Relaxed structures from a DFT study of a free-standing 1.2 nm thick (111) film of Co (Fm-3m); 6 atomic layers

They can include metastable forms, forms that only their symmetry keeps from distorting, and reference structures, such as a clean host or a free molecule. Many lattices were held, and may come from another functional.

A film (6 Co atoms, net moment 9.9 μB), relaxed in PBEsol:
6
Lattice="2.4482 0 0 1.2241 2.1202 0 0 0 25" pbc="T T F"
Co 2.448 1.413 7.535
Co 1.224 0.707 9.47
Co 0 0 11.514
Co 2.448 1.413 13.486
Co 1.224 0.707 15.53
Co 0 0 17.465
